Relaxed structures: P6/mmm SrAg5(10-10) on P-4m2 AlInP2(001) [zincblende (100)]

5 cells of SrAg5(10-10) on 8 of AlInP2(001), with [1-210] along [110]; the film is strained by −0.5% and −0.7% in the plane and +0.8% along its normal. The learned potential PET-MAD placed the film on the substrate, for up to three pairs of terminations. DFT then relaxed up to 6 Å on each side of the interface, with the rest of the substrate held and the rest of the film rigid, and the same atoms of each slab alone.

The interface (75 Ag, 32 Al, 32 In, 64 P and 15 Sr atoms), relaxed in r2SCAN+rVV10:
218
Lattice="3.9996 3.9996 0 -15.9985 15.9985 0 0 0 50.4" pbc="T T F"
In -0.004 0.006 7.238
In -4.003 4.006 7.238
In -8.003 8.006 7.238
In -12.002 12.005 7.238
P -0.002 2.36 7.54
P -0.002 5.654 7.54
P -4.002 6.36 7.54
P -4.001 9.653 7.54
P -8.001 10.359 7.54
P -8.001 13.653 7.54
P -12.001 14.359 7.54
P -12 17.652 7.54
Al 1.999 2.001 8.901
Al -2.001 6 8.901
Al 1.997 5.999 8.899
Al -6.001 10 8.901
Al -2.003 9.999 8.899
Al -10 14 8.901
Al -6.002 13.998 8.899
Al -10.002 17.998 8.899
P -2.015 4.001 10.219
P 2.019 3.999 10.22
P -6.015 8 10.219
P -1.981 7.998 10.22
P -10.015 12 10.219
P -5.98 11.998 10.22
P -14.014 15.999 10.219
P -9.98 15.998 10.22
In 0 0 11.763
In -4 4 11.763
In 0 4 11.763
In -7.999 7.999 11.763
In -4 7.999 11.763
In -11.999 11.999 11.763
In -7.999 11.999 11.763
In -11.999 15.998 11.763
P 0 2 13.313
P -4 5.999 13.313
P 0 5.999 13.313
P -7.999 9.999 13.313
P -4 9.999 13.313
P -11.999 13.999 13.313
P -7.999 13.999 13.313
P -11.999 17.998 13.313
Al -2 2 14.607
Al 2 2 14.607
Al -5.999 5.999 14.607
Al -2 5.999 14.607
Al -9.999 9.999 14.607
Al -5.999 9.999 14.607
Al -13.999 13.999 14.607
Al -9.999 13.999 14.607
P -2 4 15.902
P 2 4 15.902
P -5.999 7.999 15.902
P -2 7.999 15.902
P -9.999 11.999 15.902
P -5.999 11.999 15.902
P -13.999 15.998 15.902
P -9.999 15.998 15.902
In 0 0 17.451
In -4 4 17.451
In 0 4 17.451
In -7.999 7.999 17.451
In -4 7.999 17.451
In -11.999 11.999 17.451
In -7.999 11.999 17.451
In -11.999 15.998 17.451
P 0 2 19.001
P -4 5.999 19.001
P 0 5.999 19.001
P -7.999 9.999 19.001
P -4 9.999 19.001
P -11.999 13.999 19.001
P -7.999 13.999 19.001
P -11.999 17.998 19.001
Al -2 2 20.296
Al 2 2 20.296
Al -5.999 5.999 20.296
Al -2 5.999 20.296
Al -9.999 9.999 20.296
Al -5.999 9.999 20.296
Al -13.999 13.999 20.296
Al -9.999 13.999 20.296
P -2 4 21.59
P 2 4 21.59
P -5.999 7.999 21.59
P -2 7.999 21.59
P -9.999 11.999 21.59
P -5.999 11.999 21.59
P -13.999 15.998 21.59
P -9.999 15.998 21.59
In -0.001 4.016 23.123
In -3.989 7.961 23.146
In -11.999 12.032 23.129
In -7.992 11.962 23.116
In -12.006 16.034 23.104
In -0.001 0.078 23.151
In -4.004 4.012 23.18
In -4.001 11.957 23.156
P -8.02 13.989 24.608
P -12.053 18.031 24.633
P -0.018 2.076 24.731
P 0.028 5.972 24.712
P -3.962 9.947 24.714
P -7.919 9.98 24.679
P -12.023 14.057 24.653
P -3.997 6.009 24.759
Al -9.995 10.022 25.833
Al -9.996 14.053 25.917
Al -10.069 18.05 25.894
Al 2.012 2.095 26.003
Al -1.948 5.971 26.024
Al -5.928 9.902 26.047
Al 1.991 5.993 26.069
Al -2.017 9.988 26.097
P -10.309 12.006 27.135
P -5.696 12.039 27.115
P -14.3 16.067 27.214
P -1.682 7.971 27.316
P -9.802 16.1 27.265
P -2.273 4.007 27.453
P 2.302 4.044 27.451
P -6.159 7.975 27.56
In -7.993 11.887 27.939
In -12.069 15.409 28.02
In 0.011 3.5 28.325
In -3.8 7.19 28.383
Sr -7.977 15.537 29.7
Sr -11.307 18.69 29.663
Ag -2.089 5.308 29.869
Sr -4.686 12.12 29.895
Sr 1.659 5.885 29.98
Ag -5.351 8.613 30.11
Ag 1.183 1.974 30.187
Sr -1.498 8.89 30.153
Ag -8.352 11.741 30.468
Ag -11.649 14.744 30.453
Ag -0.347 3.829 31.613
Ag -3.555 6.941 31.629
Ag -13.183 16.556 31.841
Ag -6.744 10.116 31.91
Ag -9.922 13.356 31.977
Ag -2.957 4.352 32.536
Ag -0.973 6.364 32.464
Ag -4.108 9.523 32.489
Ag 0.186 1.209 32.644
Ag 2.208 3.184 32.566
Ag -6.115 7.503 32.618
Ag -10.563 15.996 32.65
Ag -9.362 10.699 32.734
Ag -7.344 12.708 32.76
Ag -12.55 13.98 32.827
Ag -7.975 15.331 33.333
Ag -11.198 18.583 33.305
Ag 1.585 5.751 33.38
Ag -1.563 8.907 33.432
Ag -4.735 12.084 33.373
Sr -0.388 3.723 35.084
Ag 3.212 4.123 35.084
Sr -3.588 6.923 35.084
Ag 0.012 7.323 35.084
Sr -6.787 10.123 35.084
Ag -3.188 10.523 35.084
Sr -9.987 13.322 35.084
Ag -6.388 13.722 35.084
Sr -13.187 16.522 35.084
Ag -9.587 16.922 35.084
Ag 1.612 5.723 36.742
Ag -1.588 8.923 36.742
Ag -4.788 12.123 36.742
Ag -7.987 15.322 36.742
Ag -11.187 18.522 36.742
Ag 0.212 1.124 37.571
Ag 2.212 3.123 37.571
Ag -2.988 4.323 37.571
Ag -0.988 6.323 37.571
Ag -6.188 7.523 37.571
Ag -4.188 9.523 37.571
Ag -9.387 10.723 37.571
Ag -7.387 12.722 37.571
Ag -12.587 13.922 37.571
Ag -10.587 15.922 37.571
Ag -0.388 3.723 38.4
Ag -3.588 6.923 38.4
Ag -6.787 10.123 38.4
Ag -9.987 13.322 38.4
Ag -13.187 16.522 38.4
Ag 1.213 2.126 40.029
Ag -1.987 5.325 40.029
Sr 1.613 5.724 40.034
Ag -5.187 8.525 40.029
Sr -1.587 8.924 40.034
Ag -8.386 11.725 40.029
Sr -4.786 12.124 40.034
Ag -11.586 14.925 40.029
Sr -7.986 15.324 40.034
Sr -11.186 18.523 40.034
Ag -0.39 3.728 41.792
Ag -3.59 6.928 41.792
Ag -6.79 10.128 41.792
Ag -9.989 13.327 41.792
Ag -13.189 16.527 41.792
Ag 0.183 1.102 42.425
Ag 2.234 3.153 42.426
Ag -3.017 4.302 42.425
Ag -0.965 6.353 42.426
Ag -6.216 7.501 42.425
Ag -4.165 9.552 42.426
Ag -9.416 10.701 42.425
Ag -7.365 12.752 42.426
Ag -12.616 13.901 42.425
Ag -10.565 15.952 42.426
Ag 1.607 5.727 43.175
Ag -1.593 8.927 43.175
Ag -4.792 12.127 43.175
Ag -7.992 15.326 43.175
Ag -11.192 18.526 43.175

The strained slab of P6/mmm SrAg5(10-10) alone (75 Ag and 15 Sr atoms), relaxed in r2SCAN+rVV10:
90
Lattice="3.9996 3.9996 0 -15.9985 15.9985 0 0 0 26.88" pbc="T T F"
Ag 1.232 2.143 6.939
Ag -1.968 5.342 6.939
Ag -5.167 8.542 6.939
Ag -8.366 11.743 6.939
Ag -11.564 14.944 6.939
Sr 1.633 5.746 6.957
Sr -1.569 8.944 6.957
Sr -4.768 12.145 6.957
Sr -7.968 15.344 6.956
Sr -11.169 18.541 6.957
Ag -0.365 3.745 8.582
Ag -3.567 6.942 8.581
Ag -6.766 10.143 8.581
Ag -9.965 13.343 8.581
Ag -13.168 16.539 8.581
Ag 0.224 1.137 9.37
Ag 2.242 3.15 9.37
Ag -2.973 4.335 9.371
Ag -0.959 6.352 9.37
Ag -6.174 7.536 9.371
Ag -4.158 9.55 9.37
Ag -9.374 10.734 9.369
Ag -7.359 12.749 9.372
Ag -12.573 13.933 9.369
Ag -10.56 15.95 9.371
Ag 1.632 5.741 10.212
Ag -1.566 8.943 10.212
Ag -4.766 12.142 10.212
Ag -7.966 15.341 10.211
Ag -11.164 18.543 10.212
Sr -0.366 3.742 11.854
Ag 3.234 4.142 11.854
Sr -3.565 6.942 11.854
Ag 0.034 7.342 11.854
Sr -6.765 10.142 11.854
Ag -3.165 10.542 11.854
Sr -9.965 13.341 11.854
Ag -6.365 13.741 11.854
Sr -13.164 16.541 11.854
Ag -9.565 16.941 11.854
Ag 1.634 5.742 13.512
Ag -1.566 8.942 13.512
Ag -4.765 12.142 13.512
Ag -7.965 15.341 13.512
Ag -11.165 18.541 13.512
Ag 0.234 1.143 14.341
Ag 2.234 3.142 14.341
Ag -2.965 4.342 14.341
Ag -0.966 6.342 14.341
Ag -6.165 7.542 14.341
Ag -4.165 9.542 14.341
Ag -9.365 10.742 14.341
Ag -7.365 12.742 14.341
Ag -12.565 13.941 14.341
Ag -10.565 15.941 14.341
Ag -0.366 3.742 15.17
Ag -3.565 6.942 15.17
Ag -6.765 10.142 15.17
Ag -9.965 13.341 15.17
Ag -13.164 16.541 15.17
Ag 1.235 2.145 16.799
Ag -1.965 5.345 16.799
Sr 1.636 5.744 16.804
Ag -5.164 8.544 16.799
Sr -1.564 8.943 16.804
Ag -8.364 11.744 16.799
Sr -4.764 12.143 16.804
Ag -11.564 14.944 16.799
Sr -7.964 15.343 16.804
Sr -11.163 18.542 16.804
Ag -0.368 3.747 18.562
Ag -3.567 6.947 18.562
Ag -6.767 10.147 18.562
Ag -9.967 13.346 18.562
Ag -13.166 16.546 18.562
Ag 0.205 1.121 19.194
Ag 2.257 3.172 19.195
Ag -2.994 4.321 19.194
Ag -0.943 6.372 19.195
Ag -6.194 7.52 19.194
Ag -4.143 9.572 19.195
Ag -9.394 10.72 19.194
Ag -7.342 12.771 19.195
Ag -12.593 13.92 19.194
Ag -10.542 15.971 19.195
Ag 1.629 5.746 19.945
Ag -1.57 8.946 19.945
Ag -4.77 12.146 19.945
Ag -7.97 15.345 19.945
Ag -11.169 18.545 19.945

The interface (75 Ag, 32 Al, 32 In, 64 P and 15 Sr atoms), relaxed in r2SCAN+rVV10:
218
Lattice="3.9996 3.9996 0 -15.9985 15.9985 0 0 0 50.4" pbc="T T F"
In -0.004 0.006 7.542
In -4.003 4.006 7.542
In -8.003 8.006 7.542
In -12.002 12.005 7.542
P -0.002 2.36 7.844
P -0.002 5.654 7.844
P -4.002 6.36 7.844
P -4.001 9.653 7.844
P -8.001 10.359 7.844
P -8.001 13.653 7.844
P -12.001 14.359 7.844
P -12 17.652 7.844
Al 1.999 2.001 9.205
Al -2.001 6 9.205
Al 1.997 5.999 9.202
Al -6.001 10 9.205
Al -2.003 9.999 9.202
Al -10 14 9.205
Al -6.002 13.998 9.202
Al -10.002 17.998 9.202
P -2.015 4.001 10.522
P 2.019 3.999 10.524
P -6.015 8 10.522
P -1.981 7.998 10.524
P -10.015 12 10.522
P -5.98 11.998 10.524
P -14.014 15.999 10.522
P -9.98 15.998 10.524
In 0 0 12.067
In -4 4 12.067
In 0 4 12.067
In -7.999 7.999 12.067
In -4 7.999 12.067
In -11.999 11.999 12.067
In -7.999 11.999 12.067
In -11.999 15.998 12.067
P 0 2 13.617
P -4 5.999 13.617
P 0 5.999 13.617
P -7.999 9.999 13.617
P -4 9.999 13.617
P -11.999 13.999 13.617
P -7.999 13.999 13.617
P -11.999 17.998 13.617
Al -2 2 14.911
Al 2 2 14.911
Al -5.999 5.999 14.911
Al -2 5.999 14.911
Al -9.999 9.999 14.911
Al -5.999 9.999 14.911
Al -13.999 13.999 14.911
Al -9.999 13.999 14.911
P -2 4 16.206
P 2 4 16.206
P -5.999 7.999 16.206
P -2 7.999 16.206
P -9.999 11.999 16.206
P -5.999 11.999 16.206
P -13.999 15.998 16.206
P -9.999 15.998 16.206
In 0 0 17.755
In -4 4 17.755
In 0 4 17.755
In -7.999 7.999 17.755
In -4 7.999 17.755
In -11.999 11.999 17.755
In -7.999 11.999 17.755
In -11.999 15.998 17.755
P 0 2 19.305
P -4 5.999 19.305
P 0 5.999 19.305
P -7.999 9.999 19.305
P -4 9.999 19.305
P -11.999 13.999 19.305
P -7.999 13.999 19.305
P -11.999 17.998 19.305
Al -2 2 20.599
Al 2 2 20.599
Al -5.999 5.999 20.599
Al -2 5.999 20.599
Al -9.999 9.999 20.599
Al -5.999 9.999 20.599
Al -13.999 13.999 20.599
Al -9.999 13.999 20.599
P -2 4 21.894
P 2 4 21.894
P -5.999 7.999 21.894
P -2 7.999 21.894
P -9.999 11.999 21.894
P -5.999 11.999 21.894
P -13.999 15.998 21.894
P -9.999 15.998 21.894
In 0 3.992 23.44
In -3.999 8.008 23.429
In 0 7.994 23.446
In -8.004 12.025 23.423
In -3.999 11.987 23.447
In -11.997 15.989 23.425
In -0.002 0.013 23.463
In -7.997 15.993 23.468
P -8.031 10.026 24.946
P -0.004 2.021 25.024
P -3.958 6.013 24.97
P -0.035 5.988 24.99
P -4.011 9.983 25
P -12.01 14.019 25.002
P -7.991 13.978 25.022
P -11.973 17.972 24.976
Al -5.949 5.997 26.232
Al -6.066 10.04 26.249
Al -2.004 6.002 26.339
Al 1.944 6.009 26.285
Al -9.967 9.986 26.315
Al -10.011 14.009 26.29
Al -13.953 17.956 26.277
Al -10.006 17.999 26.32
P 2.25 3.989 27.519
P -6.247 7.998 27.474
P -1.834 8.036 27.598
P -10.254 12.009 27.582
P -5.763 11.961 27.649
P -9.723 15.983 27.632
P -2.216 4.003 27.652
P -14.248 16.009 27.651
In -4.1 8.523 28.523
In 0.077 3.597 28.604
In -8.04 12.26 28.671
In -11.977 15.858 28.684
Ag -4.104 4.208 29.389
Ag -3.644 11.306 29.413
Ag -0.944 1.016 29.671
Ag -10.541 10.628 29.726
Ag -9.837 17.739 29.662
Ag -9.166 15.151 30.439
Ag -11.251 13.212 30.507
Ag -14.378 16.34 30.452
Ag -4.848 6.776 30.648
Ag -7.952 9.921 30.637
Ag -5.973 12.075 30.641
Ag -12.38 18.402 30.606
Ag -1.736 3.544 30.699
Ag 0.398 5.623 30.69
Ag -2.578 8.797 30.748
Ag -5.254 9.462 31.179
Ag 0.934 2.917 31.273
Ag -2.246 6.146 31.313
Ag -8.619 12.579 31.397
Ag -11.772 15.787 31.448
Sr -7.365 7.385 32.933
Ag -0.62 4.55 33.042
Sr 3.002 4.958 32.976
Ag -3.795 7.791 33.034
Sr -0.187 8.161 32.984
Ag -6.929 10.961 33.016
Sr -13.781 13.783 32.97
Ag -10.169 14.183 33.005
Sr -6.606 14.556 32.992
Ag -13.474 17.355 32.994
Ag 1.005 2.97 34.647
Ag -2.195 6.17 34.647
Ag -5.394 9.37 34.647
Ag -8.594 12.569 34.647
Ag -11.794 15.769 34.647
Ag -1.595 3.57 35.476
Ag 0.405 5.57 35.476
Ag -4.794 6.77 35.476
Ag -2.795 8.77 35.476
Ag -7.994 9.97 35.476
Ag -5.994 11.969 35.476
Ag -11.194 13.169 35.476
Ag -9.194 15.169 35.476
Ag -14.393 16.369 35.476
Ag -12.394 18.369 35.476
Ag 3.005 4.97 36.305
Ag -0.195 8.17 36.305
Ag -3.394 11.37 36.305
Ag -6.594 14.569 36.305
Ag -9.794 17.769 36.305
Sr 1.005 2.97 37.963
Sr -2.195 6.17 37.963
Ag 1.405 6.57 37.963
Sr -5.394 9.37 37.963
Ag -1.795 9.77 37.963
Sr -8.594 12.569 37.963
Ag -4.994 12.969 37.963
Sr -11.794 15.769 37.963
Ag -8.194 16.169 37.963
Ag -11.394 19.369 37.963
Ag 3.001 4.969 39.592
Ag -0.198 8.169 39.592
Ag -3.398 11.369 39.592
Ag -6.598 14.568 39.592
Ag -9.797 17.768 39.592
Ag -1.605 3.563 40.441
Ag 0.404 5.573 40.435
Ag -4.804 6.763 40.441
Ag -2.796 8.772 40.435
Ag -8.004 9.963 40.441
Ag -5.995 11.972 40.435
Ag -11.204 13.162 40.441
Ag -9.195 15.172 40.435
Ag -14.403 16.362 40.441
Ag -12.395 18.372 40.435
Ag 1.003 2.973 41.233
Ag -2.197 6.173 41.233
Ag -5.397 9.373 41.233
Ag -8.596 12.572 41.233
Ag -11.796 15.772 41.233
Sr 3.002 4.973 42.824
Sr -0.197 8.172 42.824
Sr -3.397 11.372 42.824
Sr -6.597 14.572 42.824
Sr -9.796 17.771 42.824
Ag -0.598 4.573 42.874
Ag -3.797 7.772 42.874
Ag -6.997 10.972 42.874
Ag -10.197 14.172 42.874
Ag -13.396 17.371 42.874

The strained slab of P6/mmm SrAg5(10-10) alone (75 Ag and 15 Sr atoms), relaxed in r2SCAN+rVV10:
90
Lattice="3.9996 3.9996 0 -15.9985 15.9985 0 0 0 26.88" pbc="T T F"
Ag 2.996 4.977 6.976
Ag -0.202 8.178 6.975
Ag -3.404 11.375 6.975
Ag -6.601 14.577 6.976
Ag -9.803 17.776 6.976
Ag -1.628 3.551 7.701
Ag 0.422 5.603 7.699
Ag -4.829 6.752 7.7
Ag -2.776 8.802 7.7
Ag -8.027 9.95 7.7
Ag -5.977 12.003 7.701
Ag -11.228 13.151 7.7
Ag -9.176 15.202 7.699
Ag -14.428 16.349 7.701
Ag -12.377 18.401 7.698
Ag 0.997 2.977 8.323
Ag -2.203 6.176 8.319
Ag -5.401 9.378 8.322
Ag -8.602 12.576 8.321
Ag -11.801 15.776 8.321
Ag -0.601 4.577 10.081
Sr 3.002 4.972 10.08
Ag -3.8 7.775 10.081
Sr -0.199 8.173 10.079
Ag -7 10.976 10.081
Sr -3.399 11.375 10.079
Ag -10.2 14.175 10.081
Sr -6.599 14.573 10.08
Ag -13.399 17.375 10.081
Sr -9.798 17.773 10.08
Ag 0.999 2.975 11.714
Ag -2.201 6.175 11.714
Ag -5.4 9.375 11.714
Ag -8.6 12.575 11.714
Ag -11.8 15.774 11.714
Ag -1.601 3.575 12.543
Ag 0.399 5.575 12.543
Ag -4.8 6.775 12.543
Ag -2.8 8.775 12.543
Ag -8 9.975 12.543
Ag -6 11.975 12.543
Ag -11.2 13.175 12.543
Ag -9.2 15.174 12.543
Ag -14.399 16.374 12.543
Ag -12.4 18.374 12.543
Ag 2.999 4.975 13.373
Ag -0.201 8.175 13.373
Ag -3.4 11.375 13.373
Ag -6.6 14.574 13.373
Ag -9.8 17.774 13.373
Sr 0.999 2.975 15.03
Sr -2.201 6.175 15.03
Ag 1.399 6.575 15.03
Sr -5.4 9.375 15.03
Ag -1.801 9.775 15.03
Sr -8.6 12.575 15.03
Ag -5 12.975 15.03
Sr -11.8 15.774 15.03
Ag -8.2 16.174 15.03
Ag -11.4 19.374 15.03
Ag 2.995 4.974 16.659
Ag -0.204 8.174 16.659
Ag -3.404 11.374 16.659
Ag -6.604 14.574 16.659
Ag -9.803 17.773 16.659
Ag -1.611 3.569 17.508
Ag 0.398 5.578 17.503
Ag -4.81 6.768 17.508
Ag -2.802 8.777 17.503
Ag -8.01 9.968 17.508
Ag -6.001 11.977 17.503
Ag -11.21 13.168 17.508
Ag -9.201 15.177 17.503
Ag -14.409 16.367 17.508
Ag -12.401 18.377 17.503
Ag 0.997 2.978 18.3
Ag -2.203 6.178 18.3
Ag -5.403 9.378 18.3
Ag -8.602 12.577 18.3
Ag -11.802 15.777 18.3
Ag -0.604 4.578 19.942
Sr 2.996 4.978 19.891
Ag -3.803 7.777 19.942
Sr -0.203 8.178 19.891
Ag -7.003 10.977 19.942
Sr -3.403 11.377 19.891
Ag -10.203 14.177 19.942
Sr -6.603 14.577 19.891
Ag -13.402 17.377 19.942
Sr -9.802 17.777 19.891
